Relaxed crystal structures

La4LuIrPb2 (I4/mcm), relaxed in r2SCAN:
{"group": "I4/mcm", "cell": {"a": 12.377, "c": 6.424}, "sites": [["Ir", "4a", 0, 0, 0.25], ["Lu", "4b", 0, 0.5, 0.25], ["Pb", "8h", 0.1537, 0.6537, 0], ["La", "16k", 0.0773, 0.2002, 0]]}

Ca6Lu3Ir (P63/mmc), relaxed in r2SCAN:
{"group": "P6_3/mmc", "cell": {"a": 11.536, "c": 6.219}, "sites": [["Ir", "2a", 0, 0, 0], ["Lu", "6h", 0.1105, 0.221, 0.25], ["Ca", "6h", 0.4444, 0.8888, 0.25], ["Ca", "6h", 0.7839, 0.5678, 0.25]]}

La6Lu3Ir (P63/mmc), relaxed in r2SCAN:
{"group": "P6_3/mmc", "cell": {"a": 11.399, "c": 5.929}, "sites": [["Ir", "2a", 0, 0, 0], ["Lu", "6h", 0.115, 0.23, 0.25], ["La", "6h", 0.4454, 0.8908, 0.25], ["La", "6h", 0.7817, 0.5634, 0.25]]}

Ca3La3Lu3Ir (P63/mmc), relaxed in r2SCAN:
{"group": "P6_3/mmc", "cell": {"a": 11.444, "c": 6.107}, "sites": [["Ir", "2a", 0, 0, 0], ["Lu", "6h", 0.1133, 0.2266, 0.25], ["Ca", "6h", 0.4442, 0.8884, 0.25], ["La", "6h", 0.7866, 0.5732, 0.25]]}

La8LuIr (Cmcm), relaxed in r2SCAN:
{"group": "Cmcm", "cell": {"a": 11.426, "b": 20.365, "c": 6.005}, "sites": [["Ir", "4a", 0, 0, 0], ["Lu", "4c", 0, 0.1119, 0.25], ["La", "8g", 0.1871, 0.9427, 0.25], ["La", "4c", 0, 0.4662, 0.25], ["La", "8g", 0.338, 0.7704, 0.25], ["La", "4c", 0, 0.7882, 0.25], ["La", "8g", 0.3578, 0.1288, 0.25]]}

La6LuY2Ir (Cmcm), relaxed in r2SCAN:
{"group": "Cmcm", "cell": {"a": 11.517, "b": 19.883, "c": 5.988}, "sites": [["Ir", "4a", 0, 0, 0], ["Lu", "4c", 0, 0.1139, 0.25], ["Y", "8g", 0.1744, 0.9418, 0.25], ["La", "4c", 0, 0.4476, 0.25], ["La", "8g", 0.3336, 0.7745, 0.25], ["La", "4c", 0, 0.781, 0.25], ["La", "8g", 0.334, 0.1129, 0.25]]}

La2LuIr (Pnma), no spin, relaxed in r2SCAN:
{"group": "Pnma", "cell": {"a": 7.273, "b": 10.101, "c": 6.438}, "sites": [["Lu", "4c", 0.0445, 0.25, 0.8377], ["La", "8d", 0.1787, 0.0684, 0.3199], ["Ir", "4c", 0.8789, 0.25, 0.4578]]}
